Relaxed structures from a DFT study of amorphous W65P35; melt-quenched

They can include metastable forms, forms that only their symmetry keeps from distorting, and reference structures, such as a clean host or a free molecule. Many lattices were held, and may come from another functional. Learned potentials proposed many of the starting structures, and made any amorphous part.

A cell of the glass (49 P and 91 W atoms), relaxed in PBEsol with its volume free:
140
Lattice="12.7816 0 0 0 12.7816 0 0 0 12.7816" pbc="T T T"
P 6.171 6.602 0.025
W 12.364 0.621 0.164
W 5.806 2.426 0.162
P 11.548 4.91 0.191
P 7.647 8.444 0.151
W 7.354 10.834 0.247
W 1.004 5.934 0.281
P 11.847 10.894 0.258
W 0.479 3.274 0.746
W 0.713 9.082 0.651
W 8.062 0.954 0.763
W 10.296 2.681 0.875
W 3.128 3.757 1.019
P 4.835 10.208 1.049
W 3.924 6.604 1.076
P 7.935 3.316 1.2
W 9.358 5.273 1.432
P 1.898 11.094 1.378
W 10.172 12.418 1.448
W 5.34 12.469 1.525
W 1.944 0.875 1.552
W 5.949 4.794 1.643
P 9.023 10.288 1.763
P 4.288 1.8 2.033
W 6.063 8.133 1.956
W 11.093 9.185 1.985
P 12.706 7.259 2.096
W 3.045 8.974 2.161
W 12.668 11.744 2.592
W 12.117 1.757 2.683
W 12.029 4.824 2.71
P 7.489 6.32 2.749
P 10.503 6.929 2.729
W 1.879 6.024 2.808
W 7.519 12.004 2.942
W 6.549 2.38 2.965
P 4.01 4.909 3.02
W 9.304 1.28 3.335
W 1.795 3.339 3.322
P 9.922 3.623 3.315
W 2.903 11.623 3.38
P 7.803 9.597 3.551
W 5.254 10.202 3.624
W 0.275 9.318 3.697
W 4.087 7.347 4.021
W 10.071 10.967 4.016
W 4.965 0.462 4.193
W 6.118 4.954 4.303
P 11.283 0.233 4.365
W 1.437 0.796 4.415
W 9.091 5.679 4.422
P 12.579 3.085 4.668
P 1.635 7.417 4.73
W 6.889 7.773 4.745
W 10.201 8.315 4.726
P 7.329 0.935 4.763
P 3.451 2.234 4.789
W 2.648 9.543 5.006
W 8.259 3.225 5.229
W 0.785 5.193 5.248
W 3.487 4.679 5.341
P 11.331 6.098 5.493
W 12.766 11.371 5.478
P 5.281 11.449 5.719
W 5.595 2.837 5.827
W 7.645 10.553 5.775
P 2.411 11.774 5.778
W 9.313 0.224 6.022
P 12.131 9.13 5.975
W 4.978 8.992 6.142
P 4.994 6.464 6.171
W 11.966 1.433 6.395
W 1.689 2.669 6.393
P 8.83 7.445 6.469
W 7.164 5.706 6.655
W 6.594 0.333 6.922
W 3.876 0.583 6.932
P 9.914 2.563 6.868
W 2.808 7.176 6.853
W 10.042 10.288 6.864
W 12.048 4.02 6.96
W 9.727 5.119 7.223
P 7.317 3.456 7.403
W 1.193 0.164 7.523
P 3.746 3.343 7.517
W 11.094 7.593 7.529
P 2.969 9.642 7.509
P 11.281 12.229 7.547
W 7.202 8.718 7.699
W 1.727 4.862 7.917
W 5.304 10.829 8.02
W 0.241 10.559 8.099
P 0.551 6.986 8.19
W 8.206 11.601 8.363
W 5.628 2.382 8.686
P 6.364 6.689 8.742
W 10.158 1.21 8.878
W 0.435 2.587 8.909
P 7.754 1.218 9.085
W 2.96 1.301 9.223
W 4.597 8.481 9.221
W 9.268 8.954 9.237
P 9.991 3.646 9.291
W 11.934 5.196 9.306
P 3.116 6.476 9.285
P 9.703 6.465 9.331
W 2.758 11.349 9.271
W 7.738 4.702 9.409
P 11.686 9.07 9.398
W 1.804 8.626 9.478
W 5.587 0 9.657
W 10.708 11.286 9.702
W 3.254 3.975 9.899
W 0.04 0.182 9.966
W 6.94 10.056 10.164
P 5.729 3.721 10.636
P 4.687 10.703 10.597
W 5.109 6.159 10.715
W 7.765 7.201 10.725
P 0.827 4.311 10.877
W 0.467 10.441 10.901
W 8.332 12.515 10.952
W 11.526 2.749 11.149
W 8.826 2.436 11.178
P 10.575 0.489 11.377
W 9.783 5.132 11.385
P 0.308 7.643 11.411
P 9.075 10.272 11.354
W 1.582 2.053 11.471
W 3.875 0.193 11.697
W 2.785 7.754 11.674
W 11.059 9.043 11.692
P 3.814 2.584 11.761
P 1.547 12.432 11.826
P 3.087 5.317 11.94
W 5.337 8.743 11.912
P 6.256 0.16 12.068
W 7.351 4.723 12.065
W 2.889 10.365 12.117
P 9.621 7.278 12.644

A cell of the glass (49 P and 91 W atoms), relaxed in PBEsol with its volume free:
140
Lattice="12.7695 0 0 0 12.7695 0 0 0 12.7695" pbc="T T T"
P 6.166 3.245 0.012
P 2.002 10.098 0.103
P 11.84 10.596 0.282
W 7.202 9.288 0.444
P 3.707 12.382 0.363
W 1.178 12.349 0.467
W 9.589 1.222 0.636
W 11.58 4.296 0.564
W 0.441 2.121 0.71
W 9.542 10.844 0.79
P 11.779 6.655 0.926
W 9.507 6.133 1.34
W 5.207 7.266 1.251
W 2.901 3.64 1.383
P 2.022 5.871 1.453
W 2.784 8.215 1.507
P 7.412 0.86 1.612
P 9.518 3.674 1.64
W 7.154 4.613 1.842
W 5.604 12.09 1.768
W 2.925 1.132 2.016
P 7.475 7.231 1.965
W 11.568 12.445 2.005
P 4.833 4.921 2.139
P 5.423 9.698 2.141
W 5.518 2.313 2.229
W 0.563 10.084 2.225
W 10.932 8.568 2.28
W 3.143 10.842 2.264
W 11.476 2.456 2.646
P 8.349 9.691 2.562
W 0.529 7.291 2.674
P 0.711 0.737 2.852
W 8.631 12.079 2.924
W 0.739 4.525 3.144
W 8.472 2.244 3.183
P 9.56 7.109 3.529
W 3.248 6.104 3.597
P 11.399 10.69 3.621
P 10.318 0.636 3.811
W 6.235 6.345 3.861
P 4.294 1.055 3.955
W 8.892 4.793 3.978
W 4.476 8.652 3.98
W 3.292 3.212 4.164
P 11.251 4.401 4.155
P 2.152 8.138 4.186
W 6.527 0.477 4.281
W 6.788 10.582 4.319
P 1.699 11.125 4.332
P 0.378 2.51 4.505
W 6.378 3.333 4.535
W 4.222 11.466 4.629
W 9.652 9.411 4.661
W 11.532 6.726 4.784
W 0.027 9.182 4.87
W 1.986 0.795 5.063
P 4.747 4.935 5.096
P 6.622 8.331 5.248
W 10.42 2.421 5.338
P 1.924 4.87 5.264
P 8.033 1.926 5.559
W 8.645 7.019 5.729
W 8.939 12.228 5.652
P 7.609 4.834 5.993
W 2.615 9.483 6.084
W 12.566 4.449 6.17
W 4.654 7.066 6.296
W 4.442 1.347 6.378
W 1.835 6.892 6.633
P 10.826 8.021 6.61
W 5.235 9.739 6.744
W 0.601 11.714 6.667
P 11.051 0.055 6.816
W 0.004 1.736 6.753
W 8.112 9.834 6.763
P 3.205 11.84 6.763
W 6.539 12.17 6.799
W 10.925 10.371 6.86
W 2.462 3.228 7.09
W 5.365 4.042 7.237
P 0.411 9.308 7.367
P 10.773 3.243 7.543
W 10.346 5.755 7.455
P 6.385 1.787 7.666
W 8.769 1.766 7.825
P 3.553 5.448 7.765
P 0.022 5.93 8.023
P 8.537 7.784 7.98
W 7.318 5.755 8.117
W 2.173 0.862 8.176
P 5.88 7.813 8.408
W 9.13 12.006 8.379
W 3.446 8.001 8.622
W 2.272 10.378 8.675
W 4.572 12.132 8.701
W 0.033 3.455 8.953
W 6.84 10.234 9.026
P 0.398 12.12 9.009
W 11.254 1.037 9.127
W 4.451 2.288 9.141
W 9.693 9.543 9.251
W 0.731 8.008 9.36
W 6.917 0.202 9.537
W 9.634 3.959 9.484
W 2.08 5.574 9.558
W 7.06 3.007 9.671
P 2.245 2.914 9.761
W 4.935 5.158 9.851
W 9.398 6.843 9.974
P 4.419 10.054 9.959
P 10.921 11.471 10.024
W 11.895 5.671 10.226
P 7.494 5.192 10.435
P 11.392 8.228 10.465
W 9.119 1.283 10.649
W 0.735 1.031 10.745
P 4.795 0.6 10.813
W 5.487 8.123 10.879
P 7.891 8.838 10.867
W 0.462 10.725 10.943
W 2.876 11.745 10.973
W 2.57 8.49 11.147
W 8.611 11.264 11.215
W 11.359 2.771 11.286
P 0.958 6.504 11.591
W 1.122 3.968 11.661
P 10.05 5.284 11.694
P 4.176 3.772 11.833
W 2.945 1.714 11.938
P 5.625 6.005 11.949
W 11.328 12.752 11.958
W 6.861 1.065 12.085
W 3.242 6.032 12.129
W 8.527 3.542 12.177
W 7.861 6.693 12.254
P 6.447 11.415 12.284
W 10.048 8.525 12.446
W 4.516 10 12.539
W 0.113 8.48 12.683

A cell of the glass (49 P and 91 W atoms), relaxed in PBEsol with its volume free:
140
Lattice="12.8054 0 0 0 12.8054 0 0 0 12.8054" pbc="T T T"
W 11.799 4.686 0.225
P 4.774 0.642 0.259
W 7.181 10.336 0.268
W 8.177 1.734 0.623
P 5.166 4.435 0.587
P 0.144 6.736 0.696
W 2.905 10.37 0.801
W 6.941 6.203 0.88
P 10.32 1.054 1.032
W 4.169 6.784 1.033
W 9.779 10.489 0.964
W 2.429 0.066 1.146
W 12.53 1.763 1.158
P 0.911 3.768 1.233
W 9.591 6.113 1.407
P 10.687 8.26 1.36
P 5.958 8.515 1.475
P 7.917 4.114 1.668
W 12.416 11.513 1.747
W 4.572 2.425 1.881
W 2.976 4.664 1.913
W 0.268 8.992 1.89
P 2.441 8.122 1.989
W 10.177 3.284 2.147
P 7.409 0.072 2.158
W 8.253 8.353 2.197
P 11.489 5.216 2.564
P 4.223 11.663 2.569
P 0.876 0.438 3.018
W 5.487 4.918 3.023
P 10.427 11.932 2.965
W 4.167 9.244 3.088
W 7.341 2.355 3.183
W 8.211 10.857 3.277
P 1.483 6.112 3.357
W 1.923 11.02 3.407
P 12.186 2.404 3.574
P 7.281 6.478 3.603
W 10.564 9.488 3.568
P 2.688 3.014 3.684
W 3.302 0.759 3.81
P 9.692 7.127 3.805
W 12.142 7.149 3.801
W 5.866 0.147 3.915
P 6.136 10.143 3.987
P 4.381 7.054 4.101
P 0.081 9.734 4.179
P 9.588 2.476 4.349
W 8.99 0.163 4.613
W 2.116 8.197 4.612
W 5.112 2.788 4.763
W 3.095 5.083 4.816
W 11.117 4.395 4.886
P 7.41 3.824 5.06
W 7.899 8.528 5.061
W 11.629 11.726 5.099
W 3.885 11.203 5.283
W 0.721 3.456 5.353
W 1.317 0.401 5.523
W 5.852 5.84 5.638
W 8.645 5.798 5.551
W 5.295 8.742 5.746
W 11.542 1.55 5.828
W 0.711 6.125 5.807
W 6.943 11.422 5.908
W 9.531 10.31 6.028
W 7.154 1.45 6.084
P 11.014 6.465 6.138
W 11.93 8.731 6.118
W 1.281 10.712 6.131
W 2.925 2.391 6.192
W 4.764 0.476 6.658
W 9.476 3.242 6.713
P 4.367 4.302 6.747
W 3.453 6.927 6.757
P 3.224 9.464 6.86
W 9.593 0.193 7.072
P 11.964 4.112 7.328
P 6.625 7.276 7.397
W 6.774 3.821 7.482
W 9.222 7.485 7.551
W 1.349 8.166 7.594
W 2.075 4.852 7.715
P 5.175 10.933 7.669
W 12.486 12.672 7.712
W 7.35 9.64 7.784
W 0.886 2.256 7.899
P 10.677 9.279 8.016
P 8.848 5.197 8.111
P 12.754 10.244 8.051
W 2.534 0.18 8.207
P 8.07 1.739 8.247
W 12.218 6.547 8.279
P 9.195 11.121 8.403
W 4.165 2.707 8.54
W 7.028 12.378 8.545
W 4.905 5.761 8.594
W 4.636 8.587 8.59
W 11.072 2.255 8.715
P 4.966 0.604 9.413
W 8.715 3.445 9.71
W 2.398 6.819 9.712
W 7.361 7.803 9.721
P 6.065 3.889 9.768
P 0.715 4.913 9.79
P 1.827 11.22 9.758
W 11.152 10.764 9.851
P 11.544 0.362 10.024
W 0.544 9.007 10.035
P 2.346 1.694 10.088
W 10.373 8.053 10.099
W 5.817 10.439 10.06
W 9.072 0.541 10.189
W 11.047 4.612 10.152
W 3.032 4.092 10.323
W 8.449 10.271 10.596
W 3.304 9.594 10.791
W 12.555 6.754 11.106
W 3.514 12.442 11.146
P 7.382 2.245 11.279
W 0.571 2.945 11.329
W 5.112 5.594 11.271
P 7.529 6 11.306
W 4.97 2.427 11.417
W 6.486 12.667 11.442
P 3.682 7.41 11.606
W 10.686 2.31 11.671
P 10.225 6.25 11.835
W 5.893 8.348 11.76
W 0.964 11.055 12.061
P 0.82 0.647 12.168
W 8.947 4.218 12.242
W 11.614 9.455 12.178
W 11.289 12.323 12.241
W 1.906 5.412 12.323
W 8.696 8.135 12.286
P 4.93 10.724 12.337
W 1.612 8.225 12.403
P 8.718 12.212 12.379
P 2.846 3.037 12.674
